Relaxed structures: Cmcm HfTe5(010) on Pm-3m HfRu(111)

2 cells of HfTe5(010) on 6 of HfRu(111), with [100] along [1-21]; the film is strained by −0.4% and −1.3% in the plane and +0.4% along its normal. The learned potential PET-MAD placed the film on the substrate, for up to three pairs of terminations. DFT then relaxed up to 6 Å on each side of the interface, with the rest of the substrate held and the rest of the film rigid, and the same atoms of each slab alone.

The interface (50 Hf, 42 Ru and 40 Te atoms), relaxed in r2SCAN+rVV10:
132
Lattice="0 7.886 0 -13.6589 0 0 0 0 40.32" pbc="T T F"
Hf -13.657 2.626 7.408
Hf -9.104 2.626 7.408
Hf -4.551 2.626 7.408
Hf -11.38 6.569 7.408
Hf -6.827 6.569 7.408
Hf -2.274 6.569 7.408
Ru -11.379 1.313 8.331
Ru -6.826 1.313 8.331
Ru -2.273 1.313 8.331
Ru -13.656 5.256 8.331
Ru -9.103 5.256 8.331
Ru -4.55 5.256 8.331
Hf -11.381 3.941 9.093
Hf -6.828 3.941 9.093
Hf -2.275 3.941 9.093
Hf -13.658 7.884 9.093
Hf -9.104 7.884 9.093
Hf -4.552 7.884 9.093
Ru -9.105 2.628 10.075
Ru -4.552 2.628 10.075
Ru 0.001 2.628 10.075
Ru -11.382 6.571 10.075
Ru -6.829 6.571 10.075
Ru -2.276 6.571 10.075
Hf -11.382 1.313 11.006
Hf -6.829 1.313 11.006
Hf -2.276 1.313 11.006
Hf -9.105 5.256 11.006
Hf -4.552 5.256 11.006
Hf 0.001 5.256 11.006
Ru -9.105 0 11.954
Ru -4.553 0 11.954
Ru 0 0 11.954
Ru -11.382 3.942 11.954
Ru -6.829 3.942 11.954
Ru -2.276 3.942 11.954
Hf -9.106 2.629 12.897
Hf -4.553 2.629 12.897
Hf 0 2.629 12.897
Hf -11.382 6.572 12.897
Hf -6.829 6.572 12.897
Hf -2.276 6.572 12.897
Ru -11.382 1.314 13.826
Ru -6.829 1.314 13.826
Ru -2.276 1.314 13.826
Ru -9.106 5.257 13.826
Ru -4.553 5.257 13.826
Ru 0 5.257 13.826
Hf -9.089 0.005 14.746
Hf -11.387 3.947 14.742
Hf -6.809 3.941 14.741
Hf -2.283 3.929 14.771
Hf -4.542 7.882 14.785
Hf -0.023 7.884 14.776
Ru -9.088 2.626 15.669
Ru -4.549 2.628 15.7
Ru -0.014 2.621 15.693
Ru -11.376 6.568 15.654
Ru -6.813 6.563 15.694
Ru -2.279 6.559 15.716
Hf -11.389 1.317 16.564
Hf -6.795 1.306 16.63
Hf -0.028 5.246 16.617
Hf -9.072 5.261 16.581
Hf -2.295 1.291 16.686
Hf -4.52 5.253 16.65
Ru -9.09 0 17.446
Ru -11.365 3.928 17.431
Ru -2.276 3.917 17.522
Ru -6.814 3.954 17.451
Ru -13.657 7.87 17.491
Ru -4.545 7.862 17.533
Hf -11.326 6.553 18.412
Hf -9.1 2.63 18.479
Hf -0.03 2.555 18.555
Hf -6.782 6.61 18.59
Hf -4.542 2.555 18.655
Hf -2.299 6.607 18.676
Ru -11.316 1.367 19.23
Ru -6.981 1.369 19.238
Ru -13.587 5.213 19.18
Ru -4.628 5.127 19.28
Ru -9.139 5.302 19.264
Ru -2.291 1.426 19.37
Te -6.979 3.977 20.134
Te -11.393 3.865 20.213
Te -9.193 7.867 20.339
Te -1.982 3.986 20.393
Te -12.813 7.522 20.64
Te -4.459 1.924 21.761
Te -4.372 5.874 21.827
Te -1.891 0.012 22.037
Hf -10.87 5.915 22.13
Hf -11.256 1.562 22.216
Te -6.685 7.697 22.701
Te -0.266 2.148 23.06
Te -6.819 3.626 23.076
Te -13.479 5.489 23.439
Te -8.502 5.798 23.87
Te -8.955 1.547 24.006
Hf -4.105 3.865 23.986
Hf -4.075 7.849 23.988
Te -11.254 3.797 24.203
Te -11.286 7.648 24.406
Te -5.374 1.901 25.644
Te -5.374 5.844 25.644
Te -2.617 1.91 25.654
Te -2.617 5.853 25.654
Te -12.2 1.893 27.795
Te -9.443 1.91 27.791
Te -12.2 5.836 27.795
Te -9.443 5.853 27.791
Te -4.013 3.879 29.096
Te -4.013 7.822 29.096
Hf -10.819 3.874 29.491
Hf -10.819 7.817 29.491
Te -6.516 1.916 29.771
Te -1.454 1.908 29.764
Te -6.516 5.859 29.771
Te -1.454 5.851 29.764
Te -13.363 3.882 30.998
Te -8.267 3.884 30.994
Te -13.363 7.825 30.998
Te -8.267 7.827 30.994
Hf -3.988 1.909 31.306
Hf -3.988 5.852 31.306
Te -10.84 1.898 31.707
Te -10.84 5.841 31.707
Te -5.371 3.883 32.999
Te -2.612 3.88 33.008
Te -5.371 7.826 32.999
Te -2.612 7.823 33.008

The strained slab of Cmcm HfTe5(010) alone (8 Hf and 40 Te atoms), relaxed in r2SCAN+rVV10:
48
Lattice="0 7.886 0 -13.6589 0 0 0 0 25.6" pbc="T T F"
Te -12.054 3.796 6.489
Te -9.302 3.795 6.487
Te -12.054 7.739 6.489
Te -9.302 7.738 6.487
Te -3.834 1.82 7.816
Te -3.834 5.763 7.816
Hf -10.677 1.824 8.172
Hf -10.677 5.767 8.172
Te -6.371 3.791 8.514
Te -1.319 3.795 8.518
Te -6.371 7.734 8.514
Te -1.319 7.738 8.518
Te -13.204 1.824 9.711
Te -8.149 1.822 9.705
Te -13.204 5.767 9.711
Te -8.149 5.765 9.705
Hf -3.845 3.789 10.043
Hf -3.845 7.732 10.043
Te -10.666 3.794 10.396
Te -10.666 7.737 10.396
Te -5.226 1.812 11.721
Te -2.469 1.821 11.731
Te -5.226 5.755 11.721
Te -2.469 5.764 11.731
Te -12.052 1.805 13.872
Te -9.295 1.821 13.868
Te -12.052 5.748 13.872
Te -9.295 5.764 13.868
Te -3.865 3.79 15.173
Te -3.865 7.733 15.173
Hf -10.671 3.785 15.568
Hf -10.671 7.728 15.568
Te -6.368 1.827 15.848
Te -1.306 1.82 15.841
Te -6.368 5.77 15.848
Te -1.306 5.763 15.841
Te -13.215 3.793 17.075
Te -8.119 3.795 17.071
Te -13.215 7.736 17.075
Te -8.119 7.738 17.071
Hf -3.84 1.821 17.383
Hf -3.84 5.764 17.383
Te -10.692 1.81 17.784
Te -10.692 5.753 17.784
Te -5.223 3.794 19.076
Te -2.464 3.791 19.085
Te -5.223 7.737 19.076
Te -2.464 7.734 19.085

The interface (50 Hf, 42 Ru and 40 Te atoms), relaxed in r2SCAN+rVV10:
132
Lattice="0 7.886 0 -13.6589 0 0 0 0 40.32" pbc="T T F"
Ru -11.38 1.306 7.241
Ru -6.827 1.306 7.241
Ru -2.274 1.306 7.241
Ru -13.657 5.249 7.241
Ru -9.104 5.249 7.241
Ru -4.551 5.249 7.241
Hf -11.381 3.938 7.892
Hf -6.828 3.938 7.892
Hf -2.275 3.938 7.892
Hf -13.657 7.881 7.892
Hf -9.104 7.881 7.892
Hf -4.551 7.881 7.892
Ru -13.657 2.627 8.884
Ru -9.104 2.627 8.884
Ru -4.551 2.627 8.884
Ru -11.381 6.57 8.884
Ru -6.828 6.57 8.884
Ru -2.275 6.57 8.884
Hf -11.381 1.312 9.738
Hf -6.828 1.312 9.738
Hf -2.275 1.312 9.738
Hf -13.657 5.255 9.738
Hf -9.104 5.255 9.738
Hf -4.551 5.255 9.738
Ru -9.105 -0.001 10.706
Ru -4.552 -0.001 10.706
Ru 0.001 -0.001 10.706
Ru -11.381 3.942 10.706
Ru -6.828 3.942 10.706
Ru -2.275 3.942 10.706
Hf -9.105 2.627 11.604
Hf -4.552 2.627 11.604
Hf 0.001 2.627 11.604
Hf -11.382 6.57 11.604
Hf -6.829 6.57 11.604
Hf -2.276 6.57 11.604
Ru -11.382 1.314 12.57
Ru -6.829 1.314 12.57
Ru -2.276 1.314 12.57
Ru -9.106 5.257 12.57
Ru -4.553 5.257 12.57
Ru 0 5.257 12.57
Hf -9.106 0 13.5
Hf -4.553 0 13.5
Hf 0 0 13.5
Hf -11.382 3.943 13.5
Hf -6.829 3.943 13.5
Hf -2.276 3.943 13.5
Ru -9.112 2.618 14.418
Ru -4.559 2.628 14.409
Ru -11.376 6.572 14.409
Ru -6.823 6.561 14.419
Ru -0.009 2.639 14.451
Ru -2.267 6.582 14.451
Hf -11.408 1.321 15.349
Hf -6.838 1.302 15.311
Hf -9.097 5.245 15.312
Hf -4.528 5.265 15.349
Hf -2.265 1.313 15.391
Hf -0.012 5.256 15.391
Ru -13.615 0.022 16.337
Ru -11.38 3.937 16.288
Ru -6.868 3.926 16.278
Ru -2.322 3.965 16.337
Ru -9.068 7.869 16.278
Ru -4.556 7.88 16.288
Hf -9.135 2.621 17.203
Hf -4.625 2.604 17.172
Hf -11.311 6.547 17.172
Hf -6.801 6.564 17.204
Hf -0.025 2.649 17.34
Hf -2.252 6.592 17.342
Ru -6.844 1.293 18.033
Ru -9.092 5.236 18.033
Ru -11.256 1.321 18.072
Ru -2.44 1.32 18.063
Ru -13.495 5.264 18.063
Ru -4.68 5.264 18.071
Hf -6.962 3.866 19.078
Hf -8.975 7.809 19.079
Hf -4.446 0.123 19.197
Hf -2.83 3.908 19.24
Hf -11.491 4.065 19.197
Hf -13.107 7.851 19.241
Te -0.892 2.126 20.14
Te -1.386 6.066 20.142
Te -6.725 1.318 20.717
Te -10.479 1.737 20.7
Te -9.213 5.26 20.716
Te -5.46 5.681 20.698
Te -3.118 0.235 22.156
Te -12.822 4.181 22.155
Te -3.071 3.864 22.269
Te -12.87 7.811 22.272
Hf -8.284 3.063 22.526
Hf -7.656 7.005 22.525
Te -5.74 2.971 23.922
Te -10.747 3.658 23.907
Te -10.198 6.904 23.927
Te -5.194 7.595 23.906
Hf -1.097 0.624 24.157
Hf -1.185 4.566 24.155
Te -8.315 1.081 24.543
Te -7.628 5.024 24.546
Te -13.427 2.622 25.775
Te -2.525 2.613 25.765
Te -13.427 6.565 25.775
Te -2.525 6.556 25.765
Te -9.35 2.605 27.916
Te -6.593 2.622 27.912
Te -9.35 6.548 27.916
Te -6.593 6.565 27.912
Te -1.163 0.648 29.217
Te -1.163 4.591 29.217
Hf -7.969 0.642 29.612
Hf -7.969 4.585 29.612
Te -12.263 2.62 29.885
Te -3.667 2.627 29.892
Te -12.263 6.563 29.885
Te -3.667 6.57 29.892
Te -10.514 0.651 31.119
Te -5.417 0.653 31.115
Te -10.514 4.594 31.119
Te -5.417 4.596 31.115
Hf -1.138 2.621 31.427
Hf -1.138 6.564 31.427
Te -7.99 2.61 31.828
Te -7.99 6.553 31.828
Te -13.421 0.649 33.129
Te -2.521 0.652 33.12
Te -13.421 4.592 33.129
Te -2.521 4.595 33.12
